Relaxed structures from a DFT study of Fe on Al's site at the threading screw (c-type) dislocation in AlN (P63mc)

They can include metastable forms and reference structures, such as a clean host or a free molecule. Learned potentials proposed many of the starting structures, and made any amorphous part.

The defect in the dipole's cell (Al335FeN336, net moment 3 μB), relaxed in r2SCAN:
672
Lattice="17.0646 -18.8737 2.4891 20.2065 18.8737 -2.4891 0 0 9.9566" pbc="T T T"
N 26.643 11.682 -1.418
N 17.372 11.682 -1.333
N 15.826 14.356 -1.325
N 20.457 11.695 -1.207
N 23.552 11.693 -1.236
N 18.904 14.41 -1.105
N 22.003 14.404 -1.053
Al 14.233 9.888 -1.022
Al 26.671 9.88 -0.873
Al 15.804 7.222 -0.823
Al 17.351 9.889 -0.767
Al 15.791 12.556 -0.83
N 20.447 17.112 -0.803
Al 25.121 7.186 -0.744
Al 20.454 9.889 -0.654
Al 23.562 9.887 -0.69
Al 25.118 12.579 -0.676
Al 17.351 4.505 -0.554
Al 18.902 7.192 -0.646
Al 22.011 7.19 -0.619
Al 18.897 12.588 -0.627
Al 22.007 12.585 -0.576
Al 20.458 4.498 -0.462
Al 23.577 4.494 -0.515
Al 17.333 15.282 -0.523
Al 20.449 15.28 -0.395
Al 18.909 1.81 -0.226
Al 22.023 1.808 -0.215
N 4.91 4.508 -0.11
N 31.17 1.861 -0.021
Al 23.53 -0.879 0.125
Al 1.794 0.887 0.083
Al 4.893 0.885 0.087
Al 35.947 0.885 0.127
N 7.978 4.615 0.096
Al 14.123 -0.921 0.202
Al 7.937 0.929 0.249
Al 32.745 0.925 0.246
N 9.333 2.074 0.171
N 32.825 4.516 0.204
Al 26.564 -0.88 0.306
N 9.597 7.205 0.403
Al 15.771 -3.578 0.497
Al 25.089 -3.587 0.542
Al 6.451 3.597 0.479
N 11.155 9.888 0.547
N 11.068 -4.499 0.601
N 11.159 4.503 0.589
N 29.799 -4.519 0.673
Al 11.063 1.501 0.672
N 29.705 4.499 0.678
Al 12.668 -3.526 0.825
Fe 29.694 -1.441 0.783
Al 7.977 6.349 0.808
N 12.71 7.203 0.761
Al 26.609 -6.334 0.9
Al 31.307 3.529 0.891
Al 9.447 3.772 0.882
N 28.188 7.191 0.88
N 14.26 9.897 0.88
Al 28.115 -3.742 0.964
N 12.874 1.961 1.04
N 26.634 9.877 1.026
N 7.976 -4.485 1.055
N 31.517 -1.879 1.132
N 26.631 4.475 1.13
N 14.284 4.553 1.099
N 15.819 7.21 1.078
N 17.362 9.902 1.133
N 15.805 12.605 1.065
Al 11.132 -6.283 1.179
N 9.56 -1.736 1.221
Al 11.118 6.303 1.168
N 25.088 7.183 1.153
N 20.452 9.896 1.246
N 23.544 9.894 1.21
N 25.09 12.596 1.226
Al 9.573 -8.989 1.319
Al 29.742 -6.304 1.274
N 4.899 -4.475 1.344
N 28.203 1.716 1.314
N 17.35 4.474 1.346
Al 29.779 6.279 1.278
N 18.904 7.184 1.254
N 21.998 7.183 1.283
Al 12.673 8.997 1.319
N 18.904 12.61 1.273
N 21.997 12.603 1.324
N 20.448 4.473 1.439
N 23.549 4.473 1.388
N 17.345 15.319 1.368
Al 9.564 -3.618 1.511
N 6.426 -1.774 1.526
Al 28.222 8.98 1.466
Al 14.223 11.687 1.473
N 20.446 15.307 1.503
Al 8.016 -6.3 1.551
Al 31.3 -3.645 1.628
N 34.403 -1.735 1.62
N 15.773 1.749 1.582
N 25.077 1.768 1.579
Al 28.217 3.602 1.591
Al 12.705 3.681 1.56
Al 14.238 6.344 1.576
Al 26.667 6.29 1.64
Al 15.789 9.006 1.621
N 3.346 -1.768 1.665
N 18.885 1.769 1.675
N 21.993 1.769 1.687
Al 25.107 8.98 1.719
Al 17.337 11.693 1.744
Al 26.652 11.651 1.665
Al 15.76 14.393 1.728
Al 17.337 6.297 1.815
Al 18.894 8.991 1.799
Al 22.002 8.989 1.835
Al 23.554 11.683 1.841
Al 6.466 -3.608 1.914
Al 15.776 3.607 1.917
Al 20.448 6.293 1.915
Al 23.557 6.292 1.864
Al 20.445 11.688 1.868
N 17.307 -0.929 1.996
N 20.431 -0.923 1.989
N 23.54 -0.929 2.031
N 1.791 0.928 1.985
N 4.896 0.932 1.993
N 35.939 0.938 2.023
Al 25.114 3.605 1.97
Al 18.878 14.388 1.97
Al 21.997 14.38 2.024
Al 3.355 -3.599 2.072
N 14.099 -0.975 2.122
N 7.942 0.942 2.114
Al 18.888 3.601 2.079
Al 22 3.6 2.095
Al 7.879 -0.885 2.222
N 26.601 -0.942 2.183
Al 10.669 -0.717 2.202
Al 29.368 0.611 2.17
Al 14.14 0.947 2.189
N 32.737 0.999 2.167
N 18.863 -14.374 2.328
N 18.875 -3.609 2.265
N 21.989 -3.61 2.287
Al 4.889 -0.909 2.333
Al 32.809 -0.902 2.266
Al 17.321 0.911 2.34
Al 26.538 0.891 2.288
Al 20.432 17.072 2.27
N 15.739 -14.372 2.417
N 20.43 -6.293 2.444
N 15.755 -3.616 2.392
N 25.1 -3.619 2.446
Al 1.795 -0.906 2.371
Al 35.955 -0.902 2.369
Al 20.436 0.911 2.376
Al 23.534 0.912 2.372
N 10.971 0.999 2.432
N 6.47 3.623 2.385
N 17.312 -11.686 2.512
N 20.424 -11.678 2.484
N 18.873 -8.987 2.521
N 17.32 -6.297 2.494
N 23.545 -6.301 2.545
N 23.521 -11.647 2.606
N 15.766 -8.998 2.632
N 21.98 -8.977 2.557
N 29.692 -1.135 2.622
N 14.198 -11.673 2.689
N 25.098 -8.997 2.739
N 14.209 -6.336 2.692
N 12.639 -3.679 2.73
Al 15.745 -1.766 2.731
Al 18.874 -1.779 2.671
Al 21.984 -1.78 2.693
Al 3.347 1.784 2.671
N 9.552 3.698 2.741
N 8.023 6.327 2.708
N 26.644 -6.333 2.799
N 28.173 -3.721 2.825
Al 25.072 -1.782 2.827
Al 6.43 1.787 2.773
Al 34.384 1.782 2.775
N 31.277 3.68 2.797
Al 17.311 -15.293 2.869
Al 20.416 -15.294 2.852
N 12.641 -8.989 2.885
Al 20.431 -4.476 2.92
Al 14.203 -15.293 3.032
Al 18.873 -12.596 3.03
N 11.074 -11.676 2.993
Al 17.33 -4.477 2.97
Al 23.531 -4.482 3.012
Al 9.491 1.852 3.045
Al 4.904 4.487 2.966
Al 15.77 -12.594 3.13
Al 21.968 -12.586 3.079
Al 17.332 -9.897 3.144
Al 20.426 -9.886 3.109
Al 18.882 -7.182 3.074
Al 21.975 -7.176 3.104
N 11.084 -6.3 3.08
Al 28.114 -1.895 3.148
N 11.159 6.279 3.069
Al 23.512 -9.871 3.227
N 9.533 -8.988 3.217
Al 15.791 -7.202 3.195
N 29.778 -6.288 3.175
Al 14.244 -4.536 3.178
Al 7.975 4.524 3.227
Al 32.884 4.534 3.246
N 29.736 6.305 3.179
N 12.71 8.974 3.22
Al 14.229 -9.888 3.324
Al 25.067 -7.202 3.287
Al 26.594 -4.533 3.302
Al 12.727 -1.956 3.317
Al 12.669 -12.582 3.374
N 9.422 -3.723 3.381
Al 31.351 1.95 3.361
N 28.191 8.99 3.367
N 14.265 11.677 3.371
Al 26.632 -9.878 3.478
Al 12.679 -7.199 3.477
N 7.955 -6.329 3.451
N 31.294 -3.533 3.522
N 12.673 3.526 3.457
N 28.088 3.708 3.458
N 14.252 6.275 3.471
N 26.614 6.321 3.542
Al 9.565 7.193 3.474
N 15.81 8.979 3.519
Al 11.122 -9.894 3.621
Al 28.184 -7.191 3.591
N 25.083 8.992 3.619
Al 11.124 9.889 3.627
N 17.366 11.684 3.641
N 26.634 11.671 3.566
N 15.829 14.388 3.613
Al 11.101 -4.511 3.666
Al 11.075 4.498 3.686
Al 29.75 4.518 3.748
N 17.351 6.27 3.713
N 18.907 8.978 3.699
N 21.998 8.985 3.736
N 23.548 11.699 3.742
Al 9.566 -7.207 3.837
Al 29.703 -4.506 3.773
N 6.425 -3.576 3.824
N 10.963 -1.374 3.798
N 29.615 1.271 3.808
N 15.791 3.564 3.808
N 20.448 6.274 3.814
N 23.538 6.278 3.766
N 20.455 11.693 3.77
N 25.078 3.576 3.879
Al 12.664 7.192 3.851
N 18.907 14.401 3.872
N 22.006 14.406 3.925
N 3.336 -3.571 3.972
N 18.891 3.574 3.977
N 21.987 3.574 3.995
Al 28.217 7.203 3.951
Al 14.227 9.886 3.958
N 7.9 -0.868 4.069
N 14.132 0.868 4.104
N 26.544 0.865 4.133
Al 26.662 9.877 4.109
Al 15.788 12.578 4.128
Al 7.965 -4.593 4.171
Al 9.285 -2.054 4.205
N 4.875 -0.876 4.233
N 32.761 -0.852 4.161
N 17.315 0.878 4.233
Al 27.959 2.02 4.237
Al 14.202 4.489 4.152
Al 26.623 4.578 4.245
Al 15.779 7.193 4.155
Al 25.097 7.213 4.236
Al 17.34 9.885 4.207
N 20.462 17.108 4.171
Al 31.067 -1.753 4.263
N 1.785 -0.877 4.27
N 35.94 -0.871 4.262
N 20.432 0.882 4.274
N 23.523 0.879 4.271
Al 12.47 1.77 4.263
Al 18.888 7.189 4.33
Al 20.447 9.888 4.323
Al 23.554 9.895 4.288
Al 25.116 12.583 4.302
Al 4.897 -4.502 4.422
Al 17.319 4.495 4.421
Al 21.998 7.194 4.36
Al 18.895 12.582 4.35
Al 22.005 12.587 4.402
Al 20.438 4.498 4.516
Al 23.546 4.501 4.465
Al 17.341 15.267 4.453
N 15.811 -1.822 4.627
N 18.9 -1.808 4.57
N 22.013 -1.808 4.593
N 3.374 1.81 4.571
Al 15.714 1.804 4.602
Al 20.453 15.277 4.58
Al 3.339 -1.806 4.749
Al 6.427 -1.808 4.662
N 25.145 -1.81 4.728
Al 34.341 -1.795 4.651
N 6.513 1.809 4.674
Al 18.868 1.808 4.745
Al 25.075 1.81 4.714
N 34.44 1.833 4.669
N 17.308 -15.257 4.769
N 20.422 -15.26 4.753
N 20.447 -4.495 4.821
Al 21.983 1.809 4.77
N 14.189 -15.246 4.928
N 18.875 -12.576 4.931
N 17.336 -4.504 4.87
N 23.569 -4.5 4.915
N 9.695 1.857 4.903
N 4.936 4.499 4.869
N 15.76 -12.571 5.03
N 21.984 -12.569 4.981
N 17.329 -9.893 5.044
N 20.436 -9.881 5.01
N 18.887 -7.192 4.974
N 21.997 -7.185 5.005
N 28.301 -1.867 5
N 23.542 -9.875 5.126
N 15.79 -7.224 5.093
N 14.269 -4.611 5.074
N 12.915 -2.071 5.15
Al 17.354 -0.881 5.068
Al 20.45 -0.882 5.067
Al 23.562 -0.879 5.114
Al 1.814 0.887 5.062
Al 4.93 0.882 5.076
Al 35.987 0.889 5.095
N 8.056 4.515 5.118
N 32.903 4.615 5.143
Al 17.304 -17.087 5.172
N 14.21 -9.875 5.222
N 25.109 -7.204 5.185
N 26.68 -4.525 5.195
Al 14.31 -0.925 5.228
Al 26.742 -0.916 5.246
Al 8.125 0.924 5.178
N 31.535 2.074 5.194
N 12.649 -12.537 5.266
Al 18.894 -3.576 5.344
Al 32.941 0.933 5.274
Al 18.87 -14.393 5.405
N 26.668 -9.888 5.377
N 12.65 -7.202 5.379
Al 21.998 -3.577 5.365
N 9.611 7.194 5.372
Al 15.767 -14.391 5.496
N 11.091 -9.884 5.522
N 28.233 -7.203 5.489
Al 20.437 -6.274 5.523
Al 15.796 -3.593 5.458
Al 25.103 -3.58 5.534
Al 6.476 3.581 5.474
N 11.158 9.883 5.527
Al 17.331 -11.695 5.589
Al 20.425 -11.686 5.562
Al 18.884 -8.984 5.598
Al 21.977 -8.974 5.637
Al 17.343 -6.284 5.569
Al 23.539 -6.278 5.626
N 11.089 -4.499 5.566
Al 11.184 -1.497 5.65
N 11.18 4.5 5.58
N 29.732 4.516 5.646
Al 23.512 -11.67 5.694
Al 15.796 -9.001 5.711
N 9.537 -7.197 5.737
N 29.802 -4.506 5.667
Al 29.836 1.443 5.686
N 12.707 7.19 5.748
Al 14.233 -11.673 5.762
Al 25.08 -8.988 5.819
Al 14.269 -6.346 5.785
Al 9.579 3.528 5.803
Al 8.018 6.294 5.779
Al 26.638 -6.297 5.874
Al 12.801 -3.768 5.859
Al 28.197 -3.539 5.887
Al 31.434 3.764 5.925
N 28.188 7.21 5.852
N 14.262 9.882 5.857
Al 12.679 -8.992 5.962
N 9.373 -1.957 6.017
N 14.271 4.486 6.035
N 26.644 9.901 6.009
N 15.843 12.548 6.03
Al 11.124 -11.677 6.078
Al 11.13 -6.299 6.144
N 7.964 -4.549 6.075
N 28.043 1.948 6.054
N 26.621 4.545 6.149
N 15.813 7.188 6.05
N 25.085 7.207 6.137
N 17.37 9.878 6.107
N 31.312 -1.742 6.233
N 12.688 1.739 6.201
Al 11.115 6.284 6.158
Al 29.779 6.305 6.249
N 18.907 7.178 6.231
N 20.456 9.893 6.225
N 23.546 9.904 6.189
N 25.103 12.608 6.202
Al 9.574 -8.99 6.294
Al 29.737 -6.286 6.263
N 4.898 -4.469 6.323
N 17.35 4.476 6.324
N 22 7.184 6.261
Al 12.676 8.986 6.298
N 18.917 12.598 6.253
N 22.006 12.605 6.302
N 20.452 4.472 6.417
N 23.55 4.472 6.366
Al 28.229 8.997 6.445
Al 14.237 11.672 6.441
N 17.38 15.3 6.363
Al 9.542 -3.677 6.537
N 15.822 1.776 6.506
Al 12.684 3.62 6.49
Al 14.233 6.3 6.53
N 20.467 15.305 6.48
Al 8.01 -6.339 6.553
Al 31.307 -3.612 6.553
N 3.362 -1.764 6.65
N 34.444 -1.772 6.551
N 6.474 -1.745 6.559
N 25.127 1.75 6.611
N 18.903 1.771 6.647
Al 28.203 3.663 6.596
Al 26.664 6.335 6.641
Al 15.789 8.989 6.594
Al 26.676 11.687 6.643
N 22.01 1.768 6.671
Al 25.112 9.001 6.701
Al 17.359 11.659 6.723
Al 15.84 14.291 6.728
Al 17.339 6.296 6.792
Al 23.561 6.294 6.843
Al 18.901 8.981 6.778
Al 22.008 8.989 6.813
Al 20.457 11.684 6.848
Al 23.565 11.691 6.819
Al 6.472 -3.603 6.893
Al 15.782 3.611 6.894
Al 25.123 3.607 6.95
Al 20.452 6.291 6.893
N 17.351 -0.928 6.974
N 20.456 -0.922 6.968
N 23.575 -0.928 7.009
N 1.817 0.928 6.963
N 4.94 0.933 6.971
N 35.984 0.935 6.999
Al 18.91 14.376 6.951
Al 22.016 14.381 7.002
N 17.324 -17.058 7.071
Al 3.359 -3.596 7.054
N 14.305 -0.939 7.093
N 32.94 0.941 7.138
N 8.149 0.978 7.099
Al 18.895 3.602 7.053
Al 22.008 3.6 7.077
N 18.89 -3.609 7.245
N 26.771 -0.966 7.167
Al 8.107 -0.943 7.166
Al 32.976 -0.891 7.239
Al 30.174 -0.766 7.217
Al 11.579 0.719 7.181
Al 14.369 0.888 7.202
Al 26.764 0.955 7.226
N 18.879 -14.374 7.306
N 22.004 -3.61 7.265
Al 1.811 -0.906 7.349
Al 4.927 -0.907 7.316
Al 35.984 -0.906 7.339
Al 17.359 0.913 7.314
Al 20.469 17.071 7.252
N 15.765 -14.361 7.396
N 20.439 -6.295 7.423
N 15.778 -3.619 7.365
N 25.121 -3.614 7.431
N 11.276 -0.997 7.411
Al 20.455 0.912 7.354
Al 23.573 0.912 7.352
N 6.491 3.619 7.369
N 17.325 -11.681 7.49
N 20.436 -11.682 7.463
N 18.881 -8.988 7.499
N 21.991 -8.985 7.537
N 17.33 -6.299 7.47
N 23.554 -6.298 7.526
N 29.925 0.954 7.455
N 23.546 -11.677 7.59
N 15.776 -8.988 7.611
Al 3.373 1.784 7.645
N 14.222 -11.641 7.662
N 25.105 -9.002 7.716
N 14.225 -6.322 7.685
N 12.696 -3.694 7.719
Al 18.901 -1.779 7.653
Al 22.007 -1.779 7.668
Al 6.502 1.769 7.708
N 9.608 3.681 7.709
N 8.036 6.337 7.671
Al 17.328 -15.291 7.848
Al 20.433 -15.295 7.83
N 26.66 -6.337 7.766
N 28.225 -3.681 7.794
Al 15.817 -1.783 7.752
Al 25.13 -1.763 7.763
Al 34.45 1.787 7.791
N 31.336 3.685 7.783
N 12.647 -8.978 7.863
Al 17.344 -4.482 7.946
Al 20.443 -4.477 7.899
Al 4.915 4.479 7.947
Al 14.23 -15.273 7.997
Al 18.882 -12.595 8.009
N 11.088 -11.658 7.98
N 11.089 -6.274 8.046
Al 23.545 -4.477 7.994
Al 12.757 -1.849 8.024
Al 15.782 -12.584 8.106
Al 21.98 -12.595 8.061
Al 17.339 -9.893 8.124
Al 20.432 -9.889 8.088
Al 18.889 -7.184 8.052
Al 21.984 -7.18 8.082
Al 31.384 1.836 8.073
N 11.163 6.3 8.06
N 29.739 6.276 8.149
Al 23.526 -9.888 8.203
N 9.538 -8.967 8.196
Al 15.802 -7.196 8.182
N 29.783 -6.3 8.163
Al 14.273 -4.52 8.205
Al 26.626 -4.537 8.239
Al 8.003 4.537 8.156
N 12.714 8.985 8.198
Al 14.24 -9.869 8.304
Al 25.077 -7.203 8.258
Al 9.52 1.958 8.295
Al 32.91 4.517 8.269
N 28.196 8.979 8.345
N 14.272 11.673 8.342
Al 12.707 -12.528 8.361
N 7.996 -6.27 8.448
N 31.448 -3.713 8.432
N 9.575 -3.522 8.435
Al 28.118 -1.953 8.357
N 12.826 3.725 8.36
N 14.293 6.33 8.431
Al 26.635 -9.89 8.454
Al 12.683 -7.187 8.451
N 28.226 3.502 8.501
N 26.653 6.269 8.537
Al 9.566 7.197 8.457
N 15.823 8.995 8.495
Al 11.125 -9.877 8.603
Al 28.189 -7.196 8.573
Al 11.147 4.512 8.646
N 25.097 8.979 8.599
Al 11.122 9.884 8.605
Al 11.173 -4.494 8.664
Al 29.773 -4.506 8.732
Al 29.815 4.486 8.74
N 17.366 6.279 8.695
N 23.552 6.27 8.742
N 18.914 8.979 8.679
N 22.004 8.982 8.714
Al 9.584 -7.186 8.828
N 6.457 -3.56 8.785
N 29.884 -1.421 8.826
N 11.285 1.376 8.778
N 15.823 3.578 8.804
N 25.108 3.566 8.841
N 20.459 6.274 8.793
Al 12.681 7.206 8.817
Al 28.234 7.187 8.94
N 3.357 -3.569 8.953
N 14.348 0.87 9.05
N 18.913 3.574 8.953
N 22.01 3.573 8.975
Al 8.046 -4.485 9.129
N 8.115 -0.864 9.081
N 32.954 -0.874 9.093
N 26.761 0.875 9.145
Al 9.777 -1.766 9.24
N 1.815 -0.877 9.248
N 4.932 -0.874 9.209
N 35.993 -0.872 9.238
N 17.373 0.879 9.214
N 23.581 0.879 9.245
Al 12.963 2.056 9.185
Al 26.701 4.477 9.201
Al 14.283 4.595 9.151
Al 31.561 -2.041 9.255
N 20.464 0.882 9.253
Al 28.432 1.751 9.336
Al 4.929 -4.49 9.398
N 3.346 1.812 9.545
Al 6.533 -1.8 9.579
N 18.874 -1.806 9.553
N 21.99 -1.809 9.567
N 6.436 1.826 9.604
Al 15.821 1.811 9.643
Al 25.176 1.808 9.63
N 17.321 -15.258 9.749
N 20.435 -15.26 9.729
Al 3.378 -1.803 9.719
N 15.735 -1.806 9.654
N 25.083 -1.814 9.661
Al 34.442 -1.802 9.676
N 34.358 1.81 9.694
N 17.312 -4.496 9.849
N 20.435 -4.494 9.799
N 14.21 -15.25 9.902
N 18.877 -12.574 9.909
N 23.552 -4.502 9.894
N 12.553 -1.855 9.882
N 15.764 -12.567 10.007
N 21.988 -12.575 9.961
N 17.322 -9.884 10.023
N 20.432 -9.882 9.989
N 18.876 -7.188 9.954
N 21.989 -7.187 9.982
Al 20.433 -0.882 10.045
N 23.537 -9.88 10.1
N 15.765 -7.195 10.079
N 26.631 -4.593 10.138
N 14.191 -4.513 10.096
Al 17.318 -0.878 10.057
Al 17.329 -17.088 10.154
N 14.207 -9.871 10.203
N 25.092 -7.222 10.157
N 27.96 -2.029 10.202
N 12.662 -12.549 10.26
N 12.636 -7.194 10.349
Al 18.879 -3.575 10.322
Al 21.985 -3.577 10.343
Al 18.879 -14.392 10.383
N 26.665 -9.888 10.356
Al 15.778 -14.386 10.471
Al 20.427 -11.687 10.54
N 11.09 -9.886 10.501
N 28.223 -7.208 10.475
Al 20.43 -6.274 10.501
Al 17.331 -11.689 10.568
Al 18.88 -8.981 10.577
Al 21.974 -8.975 10.613
Al 17.331 -6.276 10.551
Al 23.53 -6.282 10.6
Al 14.238 -11.671 10.748
Al 23.517 -11.673 10.663
Al 15.786 -8.984 10.691
N 9.54 -7.192 10.725
Al 25.072 -8.998 10.795
Al 14.229 -6.292 10.757
Al 12.675 -8.984 10.941
Al 11.125 -11.684 11.052
N 17.294 -17.062 12.055
